Relaxed structures: P-6c2 BaTiSi3O9(0001) on I-42d CuInSe2(101)

4 cells of BaTiSi3O9(0001) on 4 of CuInSe2(101), with [10-10] along [010]; the film is strained by +0.8% and −2.2% in the plane and +0.7% along its normal. The learned potential PET-MAD placed the film on the substrate, for up to three pairs of terminations. DFT then relaxed up to 6 Å on each side of the interface, with the rest of the substrate held and the rest of the film rigid, and the same atoms of each slab alone.

The interface (16 Ba, 40 Cu, 40 In, 144 O, 80 Se, 48 Si and 16 Ti atoms), relaxed in r2SCAN+rVV10:
384
Lattice="-11.5721 0 0 0 -12.9748 0 0 0 60.48" pbc="T T F"
Se -9.963 -10.916 7.706
Se -4.178 -10.916 7.706
Se -7.071 -4.429 7.706
Se -1.284 -4.429 7.706
Cu -5.785 -12.295 8.48
Cu 0.001 -12.295 8.48
Cu -8.678 -5.808 8.48
Cu -2.892 -5.808 8.48
Cu -11.277 -9.599 9.074
Cu -5.491 -9.599 9.074
Cu -8.384 -3.112 9.074
Cu -2.598 -3.112 9.074
Se -10.268 -7.245 9.253
Se -4.482 -7.245 9.253
Se -7.375 -0.758 9.253
Se -1.589 -0.758 9.253
In -8.797 -11.588 9.898
In -3.01 -11.588 9.898
In -5.904 -5.101 9.898
In -0.118 -5.101 9.898
Se -7.141 -9.691 10.712
Se -1.355 -9.691 10.712
Se -10.034 -3.203 10.712
Se -4.248 -3.203 10.712
In -8.701 -7.666 11.302
In -2.915 -7.666 11.302
In -5.808 -1.179 11.302
In -0.022 -1.179 11.302
Se -10.117 -12.173 12.104
Se -4.331 -12.173 12.104
Se -7.224 -5.686 12.104
Se -1.438 -5.686 12.104
Cu -5.786 -10.321 12.596
Cu 0 -10.321 12.596
Cu -8.679 -3.834 12.596
Cu -2.893 -3.834 12.596
Se -10.3 -8.377 13.243
Se -4.514 -8.377 13.243
Se -7.407 -1.889 13.243
Se -1.621 -1.889 13.243
Cu -8.679 -12.92 13.89
Cu -2.893 -12.92 13.89
Cu -5.786 -6.432 13.89
Cu 0 -6.432 13.89
Se -7.233 -11.053 14.381
Se -1.446 -11.053 14.381
Se -10.126 -4.566 14.381
Se -4.34 -4.566 14.381
In -8.679 -9.031 15.185
In -2.893 -9.031 15.185
In -5.786 -2.544 15.185
In 0 -2.544 15.185
Se -7.058 -7.087 15.833
Se -1.272 -7.087 15.833
Se -9.951 -0.599 15.833
Se -4.165 -0.599 15.833
In -5.786 -11.63 16.48
In 0 -11.63 16.48
In -8.679 -5.142 16.48
In -2.893 -5.142 16.48
Se -10.126 -9.607 17.284
Se -4.34 -9.607 17.284
Se -7.233 -3.12 17.284
Se -1.446 -3.12 17.284
Cu -5.786 -7.741 17.775
Cu 0 -7.741 17.775
Cu -8.679 -1.253 17.775
Cu -2.893 -1.253 17.775
Se -7.407 -12.284 18.422
Se -1.621 -12.284 18.422
Se -10.3 -5.796 18.422
Se -4.514 -5.796 18.422
Cu -8.679 -10.339 19.069
Cu -2.893 -10.339 19.069
Cu -5.786 -3.852 19.069
Cu 0 -3.852 19.069
Se -7.233 -8.473 19.56
Se -1.446 -8.473 19.56
Se -10.126 -1.986 19.56
Se -4.34 -1.986 19.56
In -5.786 -12.938 20.364
In 0 -12.938 20.364
In -8.679 -6.451 20.364
In -2.893 -6.451 20.364
Se -9.951 -10.994 21.011
Se -4.165 -10.994 21.011
Se -7.058 -4.506 21.011
Se -1.272 -4.506 21.011
In -5.786 -9.049 21.659
In 0 -9.049 21.659
In -8.679 -2.562 21.659
In -2.893 -2.562 21.659
Se -10.126 -7.027 22.463
Se -4.34 -7.027 22.463
Se -7.233 -0.54 22.463
Se -1.446 -0.54 22.463
Cu -8.679 -11.648 22.953
Cu -2.893 -11.648 22.953
Cu -5.786 -5.16 22.953
Cu 0 -5.16 22.953
Se -7.407 -9.704 23.601
Se -1.621 -9.704 23.601
Se -10.3 -3.216 23.601
Se -4.514 -3.216 23.601
Cu -8.679 -7.759 24.248
Cu -2.893 -7.759 24.248
Cu -5.786 -1.272 24.248
Cu 0 -1.272 24.248
Se -10.126 -12.38 24.739
Se -4.34 -12.38 24.739
Se -7.233 -5.893 24.739
Se -1.446 -5.893 24.739
In -5.786 -10.358 25.543
In 0 -10.358 25.543
In -8.679 -3.87 25.543
In -2.893 -3.87 25.543
Se -9.951 -8.413 26.19
Se -4.165 -8.413 26.19
Se -7.058 -1.926 26.19
Se -1.272 -1.926 26.19
In -8.679 -12.956 26.838
In -2.893 -12.956 26.838
In -5.786 -6.469 26.838
In 0 -6.469 26.838
Se -7.228 -10.929 27.586
Se -1.46 -10.914 27.644
Se -10.211 -4.409 27.606
Se -4.299 -4.478 27.678
Cu -2.832 -8.997 28.1
Cu -5.63 -2.502 28.066
Cu -8.746 -9.128 28.172
Cu -0.167 -2.617 28.261
Se -10.416 -0.604 28.674
Se -7.38 -7.217 28.758
Se -1.692 -7.005 28.787
Se -4.238 -0.754 28.917
Cu -5.477 -11.707 29.055
Cu -8.713 -5.276 29.249
Cu -0.163 -11.717 29.535
Se -7.351 -3.284 29.589
Cu -3.085 -5.158 29.688
Se -4.368 -9.682 29.819
Se -10.207 -9.877 29.943
Se -1.423 -3.415 30.198
In -8.465 -1.021 30.325
In 0.001 -7.75 30.582
Se -6.848 -12.135 30.92
In -5.925 -7.811 30.878
Se -9.692 -6.147 31.277
In -2.782 -1.413 31.286
Se -1.213 -12.299 31.614
Se -4.587 -5.659 31.605
In -2.693 -10.228 31.674
In -10.853 -3.895 31.689
In -6.595 -3.918 31.925
In -8.667 -10.542 31.994
Se -9.635 -1.75 32.447
Se -1.77 -7.954 32.615
Se -5.025 -1.884 32.752
Se -7.183 -8.599 33.016
O -8.07 -12.036 33.503
O -10.26 -10.724 33.519
O -3.738 -10.217 33.549
O -2.111 -1.972 33.498
O -7.66 -4.679 33.569
O -10.582 -4.483 33.761
Ba -5.723 -11.877 34.325
Ti -9.127 -5.051 34.626
Ti -9.319 -11.758 34.703
Ba -10.959 -8.628 34.741
Ti -3.33 -2.097 34.735
Ti -3.334 -9.027 34.788
Ba -5.471 -5.557 34.878
Ba -11.379 -2.295 34.956
O -3.355 -7.221 35.622
O -10.606 -12.828 35.715
O -10.431 -6.249 35.747
O -4.82 -3.069 35.725
O -3.405 -0.491 35.678
O -9.172 -10.244 35.84
O -1.869 -9.575 35.753
O -7.793 -6.154 35.783
O -7.791 -12.557 35.923
O -4.765 -9.541 35.859
O -9.179 -3.683 35.863
O -2.139 -2.959 35.924
O -1.052 -6.973 37.016
Si -2.681 -6.728 37.018
Si -11.32 -12.485 37.114
O -6.106 -7.604 37.129
Si -7.66 -6.979 37.138
Si -11.296 -5.959 37.057
O -2.948 -5.114 37.11
O -0.355 -4.432 37.065
Si -5.536 -2.696 37.12
O -1.102 -0.469 37.117
Si -2.713 -0.128 37.104
O -2.88 -11.493 37.25
O -0.255 -10.929 37.187
Si -1.769 -10.323 37.197
O -6.884 -10.126 37.244
Si -8.485 -9.828 37.22
Si -5.575 -9.156 37.206
Si -1.9 -3.879 37.214
O -6.864 -3.675 37.221
Si -8.455 -3.302 37.248
O -6.067 -1.145 37.168
Si -7.584 -0.474 37.204
O -8.706 -8.212 37.264
O -8.647 -1.699 37.331
O -10.488 -12.834 38.44
O -3.416 -7.234 38.365
O -4.681 -3.085 38.436
O -3.429 -0.718 38.408
O -9.247 -10.373 38.519
O -4.745 -9.545 38.521
O -1.9 -9.403 38.487
O -10.541 -6.28 38.452
O -7.715 -6.129 38.5
O -9.237 -3.875 38.523
O -7.667 -12.628 38.588
O -1.923 -3.054 38.581
Ti -9.155 -11.959 39.603
Ba -5.32 -11.958 39.604
Ba -11.106 -8.714 39.604
Ti -3.369 -8.715 39.603
Ti -9.155 -5.472 39.603
Ba -5.32 -5.471 39.604
Ba -11.106 -2.227 39.604
Ti -3.369 -2.228 39.603
O -7.73 -11.248 40.712
O -10.524 -11.121 40.721
O -3.422 -10.293 40.718
O -1.944 -8.005 40.712
O -4.738 -7.877 40.721
O -9.208 -7.05 40.718
O -7.73 -4.761 40.712
O -10.524 -4.634 40.721
O -3.422 -3.806 40.718
O -1.944 -1.517 40.712
O -4.738 -1.39 40.721
O -9.208 -0.562 40.718
O -2.898 -12.412 42.066
Si -11.332 -11.474 42.066
Si -2.698 -10.79 42.065
O -1.084 -10.49 42.064
Si -7.616 -10.393 42.065
O -6.087 -9.779 42.066
O -8.684 -9.169 42.066
Si -5.546 -8.231 42.066
Si -8.484 -7.546 42.065
O -6.87 -7.246 42.064
Si -1.83 -7.15 42.065
O -0.301 -6.535 42.066
O -2.898 -5.925 42.066
Si -11.332 -4.987 42.066
Si -2.698 -4.302 42.065
O -1.084 -4.002 42.064
Si -7.616 -3.906 42.065
O -6.087 -3.292 42.066
O -8.684 -2.681 42.066
Si -5.546 -1.743 42.066
Si -8.484 -1.059 42.065
O -6.87 -0.759 42.064
Si -1.83 -0.662 42.065
O -0.301 -0.048 42.066
O -7.728 -11.249 43.417
O -10.525 -11.119 43.412
O -3.424 -10.292 43.411
O -1.942 -8.006 43.417
O -4.739 -7.875 43.412
O -9.21 -7.049 43.411
O -7.728 -4.762 43.417
O -10.525 -4.631 43.412
O -3.424 -3.805 43.411
O -1.942 -1.518 43.417
O -4.739 -1.388 43.412
O -9.21 -0.561 43.411
Ti -9.153 -11.957 44.527
Ba -5.32 -11.955 44.53
Ba -11.106 -8.711 44.53
Ti -3.367 -8.714 44.527
Ti -9.153 -5.47 44.527
Ba -5.32 -5.467 44.53
Ba -11.106 -2.224 44.53
Ti -3.367 -2.226 44.527
O -10.517 -12.793 45.646
O -7.731 -12.675 45.634
O -9.212 -10.377 45.641
O -4.731 -9.549 45.646
O -1.945 -9.431 45.634
O -3.426 -7.133 45.641
O -10.517 -6.306 45.646
O -7.731 -6.188 45.634
O -9.212 -3.889 45.641
O -4.731 -3.062 45.646
O -1.945 -2.944 45.634
O -3.426 -0.645 45.641
Si -11.331 -12.442 46.989
O -2.912 -11.503 46.99
O -0.306 -10.898 46.989
Si -1.837 -10.282 46.989
O -6.871 -10.176 46.985
Si -8.488 -9.88 46.989
Si -5.545 -9.199 46.989
O -8.698 -8.259 46.99
O -6.093 -7.655 46.989
Si -7.623 -7.039 46.989
O -1.085 -6.933 46.985
Si -2.701 -6.636 46.989
Si -11.331 -5.955 46.989
O -2.912 -5.015 46.99
O -0.306 -4.411 46.989
Si -1.837 -3.795 46.989
O -6.871 -3.689 46.985
Si -8.488 -3.393 46.989
Si -5.545 -2.711 46.989
O -8.698 -1.772 46.99
O -6.093 -1.167 46.989
Si -7.623 -0.551 46.989
O -1.085 -0.445 46.985
Si -2.701 -0.149 46.989
O -10.481 -12.895 48.274
O -7.673 -12.596 48.304
O -4.723 -9.632 48.315
O -1.936 -9.385 48.341
O -3.505 -7.192 48.251
O -10.481 -6.407 48.274
O -7.673 -6.109 48.304
O -4.723 -3.144 48.315
O -1.936 -2.898 48.341
O -3.505 -0.705 48.251
O -9.225 -10.38 48.354
O -9.225 -3.893 48.354
Ti -9.213 -12.03 49.305
Ti -9.213 -5.543 49.305
Ba -5.134 -11.995 49.47
Ti -3.42 -8.731 49.467
Ba -5.134 -5.508 49.47
Ti -3.42 -2.243 49.467
Ba -11.33 -8.841 49.897
Ba -11.33 -2.354 49.897
O -5.239 -8.03 50.343
O -8.944 -7.179 50.348
O -5.239 -1.543 50.343
O -8.944 -0.691 50.348
O -10.606 -11.567 50.501
O -10.606 -5.08 50.501
O -2.604 -7.508 50.579
O -2.604 -1.021 50.579
O -2.909 -10.212 50.676
O -2.909 -3.725 50.676
O -7.804 -11.024 50.76
O -7.804 -4.536 50.76
Si -7.614 -9.849 51.742
Si -7.614 -3.362 51.742
Si -11.203 -12.159 51.907
Si -5.55 -7.917 51.918
Si -8.581 -7.177 51.905
Si -11.203 -5.672 51.907
Si -5.55 -1.429 51.918
Si -8.581 -0.69 51.905
O -0.631 -6.949 51.999
O -0.631 -0.461 51.999
Si -2.15 -10.482 52.143
Si -2.15 -3.994 52.143
O -8.774 -8.853 52.227
Si -2.505 -7.265 52.203
O -6.955 -6.982 52.2
O -8.774 -2.365 52.227
Si -2.505 -0.778 52.203
O -6.955 -0.495 52.2
O -0.484 -10.785 52.29
O -6.18 -9.457 52.313
O -0.484 -4.298 52.29
O -6.18 -2.969 52.313
O -9.729 -12.73 52.636
O -2.694 -12.014 52.555
O -9.729 -6.243 52.636
O -2.694 -5.527 52.555
O -4.231 -7.453 52.677
O -4.231 -0.965 52.677
O -2.179 -8.923 52.759
O -2.179 -2.436 52.759

The strained slab of P-6c2 BaTiSi3O9(0001) alone (16 Ba, 144 O, 48 Si and 16 Ti atoms), relaxed in r2SCAN+rVV10:
224
Lattice="-11.5721 0 0 0 -12.9748 0 0 0 33.6" pbc="T T F"
O -3.525 -8.674 7.111
O -3.525 -2.187 7.111
O -7.954 -11.866 7.186
O -7.953 -5.378 7.186
O -10.588 -10.982 7.435
O -10.588 -4.495 7.435
Ba -5.816 -11.999 8.242
Ba -5.816 -5.512 8.242
Ti -9.273 -11.697 8.334
Ba -11.135 -8.838 8.333
Ti -9.273 -5.209 8.334
Ba -11.135 -2.35 8.333
Ti -3.472 -8.729 8.757
Ti -3.472 -2.241 8.757
O -10.511 -12.904 9.453
O -9.086 -10.133 9.461
O -4.985 -9.606 9.471
O -1.901 -9.493 9.471
O -3.46 -7.012 9.501
O -10.51 -6.417 9.453
O -9.086 -3.645 9.461
O -4.985 -3.119 9.471
O -1.901 -3.006 9.471
O -3.46 -0.525 9.501
O -7.786 -12.618 9.66
O -7.786 -6.131 9.66
Si -11.289 -12.506 10.794
O -0.245 -10.931 10.807
O -1.108 -6.929 10.823
Si -11.289 -6.018 10.794
O -0.245 -4.444 10.807
O -1.108 -0.442 10.823
O -2.871 -11.453 10.933
Si -1.746 -10.29 10.886
Si -8.51 -9.829 10.927
Si -5.624 -9.22 10.926
O -6.105 -7.665 10.918
Si -2.704 -6.579 10.879
O -2.871 -4.966 10.933
Si -1.746 -3.802 10.886
Si -8.51 -3.341 10.927
Si -5.624 -2.733 10.926
O -6.105 -1.177 10.918
Si -2.704 -0.092 10.879
Si -7.632 -6.999 10.967
Si -7.632 -0.511 10.967
O -6.918 -10.194 11.066
O -8.685 -8.225 11.105
O -6.918 -3.707 11.066
O -8.685 -1.738 11.105
O -10.511 -12.825 12.173
O -9.314 -10.435 12.172
O -4.666 -9.562 12.165
O -1.884 -9.387 12.198
O -3.428 -7.133 12.201
O -10.511 -6.338 12.173
O -9.314 -3.947 12.172
O -4.666 -3.075 12.165
O -1.884 -2.9 12.198
O -3.428 -0.645 12.201
O -7.671 -12.652 12.336
O -7.671 -6.165 12.336
Ti -9.153 -11.953 13.331
Ba -5.318 -11.952 13.332
Ba -11.104 -8.708 13.332
Ti -3.367 -8.709 13.331
Ti -9.153 -5.465 13.331
Ba -5.318 -5.465 13.332
Ba -11.104 -2.221 13.332
Ti -3.367 -2.222 13.331
O -7.727 -11.242 14.44
O -10.521 -11.115 14.448
O -3.42 -10.287 14.446
O -1.941 -7.998 14.44
O -4.735 -7.871 14.448
O -9.206 -7.043 14.446
O -7.727 -4.755 14.44
O -10.521 -4.628 14.448
O -3.42 -3.8 14.446
O -1.941 -1.511 14.44
O -4.735 -1.384 14.448
O -9.206 -0.556 14.446
O -2.896 -12.406 15.794
Si -11.33 -11.468 15.794
Si -2.695 -10.784 15.793
O -1.082 -10.484 15.792
Si -7.613 -10.387 15.793
O -6.085 -9.773 15.794
O -8.682 -9.163 15.794
Si -5.544 -8.225 15.794
Si -8.482 -7.54 15.793
O -6.868 -7.24 15.792
Si -1.827 -7.143 15.793
O -0.299 -6.529 15.794
O -2.896 -5.919 15.794
Si -11.33 -4.981 15.794
Si -2.695 -4.296 15.793
O -1.082 -3.996 15.792
Si -7.613 -3.9 15.793
O -6.085 -3.285 15.794
O -8.682 -2.675 15.794
Si -5.544 -1.737 15.794
Si -8.482 -1.053 15.793
O -6.868 -0.752 15.792
Si -1.827 -0.656 15.793
O -0.299 -0.042 15.794
O -7.725 -11.243 17.145
O -10.523 -11.113 17.14
O -3.422 -10.286 17.139
O -1.939 -8 17.145
O -4.737 -7.869 17.14
O -9.208 -7.042 17.139
O -7.725 -4.756 17.145
O -10.523 -4.625 17.14
O -3.422 -3.799 17.139
O -1.939 -1.512 17.145
O -4.737 -1.381 17.14
O -9.208 -0.555 17.139
Ti -9.15 -11.951 18.255
Ba -5.317 -11.949 18.258
Ba -11.104 -8.705 18.258
Ti -3.364 -8.708 18.255
Ti -9.15 -5.464 18.255
Ba -5.317 -5.461 18.258
Ba -11.104 -2.217 18.258
Ti -3.364 -2.22 18.255
O -10.515 -12.787 19.374
O -7.729 -12.669 19.362
O -9.21 -10.37 19.369
O -4.729 -9.543 19.374
O -1.943 -9.425 19.362
O -3.423 -7.127 19.369
O -10.515 -6.3 19.374
O -7.729 -6.182 19.362
O -9.21 -3.883 19.369
O -4.729 -3.056 19.374
O -1.943 -2.938 19.362
O -3.423 -0.639 19.369
Si -11.328 -12.436 20.717
O -2.909 -11.497 20.718
O -0.304 -10.892 20.717
Si -1.834 -10.276 20.717
O -6.869 -10.17 20.713
Si -8.485 -9.874 20.717
Si -5.542 -9.193 20.717
O -8.695 -8.253 20.718
O -6.09 -7.649 20.717
Si -7.62 -7.032 20.717
O -1.083 -6.926 20.713
Si -2.699 -6.63 20.717
Si -11.328 -5.949 20.717
O -2.909 -5.009 20.718
O -0.304 -4.405 20.717
Si -1.834 -3.789 20.717
O -6.869 -3.683 20.713
Si -8.485 -3.386 20.717
Si -5.542 -2.705 20.717
O -8.695 -1.766 20.718
O -6.09 -1.161 20.717
Si -7.62 -0.545 20.717
O -1.083 -0.439 20.713
Si -2.699 -0.143 20.717
O -10.479 -12.889 22.002
O -7.67 -12.59 22.032
O -4.721 -9.625 22.043
O -3.502 -7.186 21.979
O -10.479 -6.401 22.002
O -7.67 -6.103 22.032
O -4.721 -3.138 22.043
O -3.502 -0.699 21.979
O -9.223 -10.374 22.082
O -1.933 -9.379 22.069
O -9.223 -3.886 22.082
O -1.933 -2.892 22.069
Ti -9.211 -12.024 23.033
Ti -9.211 -5.537 23.033
Ba -5.131 -11.989 23.198
Ti -3.417 -8.725 23.195
Ba -5.131 -5.502 23.198
Ti -3.417 -2.237 23.195
Ba -11.327 -8.835 23.625
Ba -11.327 -2.347 23.625
O -5.236 -8.024 24.071
O -8.941 -7.173 24.076
O -5.236 -1.537 24.071
O -8.941 -0.685 24.076
O -10.604 -11.561 24.229
O -10.604 -5.074 24.229
O -2.602 -7.502 24.307
O -2.602 -1.015 24.307
O -2.907 -10.206 24.404
O -2.907 -3.719 24.404
O -7.801 -11.017 24.488
O -7.801 -4.53 24.488
Si -7.611 -9.843 25.47
Si -7.611 -3.356 25.47
Si -11.2 -12.153 25.634
Si -5.548 -7.911 25.645
Si -8.579 -7.171 25.633
Si -11.2 -5.666 25.634
Si -5.548 -1.423 25.645
Si -8.579 -0.683 25.633
O -0.628 -6.943 25.727
O -0.628 -0.455 25.727
Si -2.147 -10.476 25.871
Si -2.503 -7.259 25.931
O -6.952 -6.976 25.928
Si -2.147 -3.988 25.871
Si -2.503 -0.772 25.931
O -6.952 -0.489 25.928
O -0.482 -10.779 26.018
O -6.178 -9.45 26.041
O -8.772 -8.847 25.954
O -0.482 -4.292 26.018
O -6.178 -2.963 26.041
O -8.772 -2.359 25.954
O -2.692 -12.008 26.283
O -2.692 -5.52 26.283
O -9.726 -12.724 26.364
O -4.229 -7.447 26.405
O -9.726 -6.237 26.364
O -4.229 -0.959 26.405
O -2.177 -8.917 26.486
O -2.177 -2.429 26.486
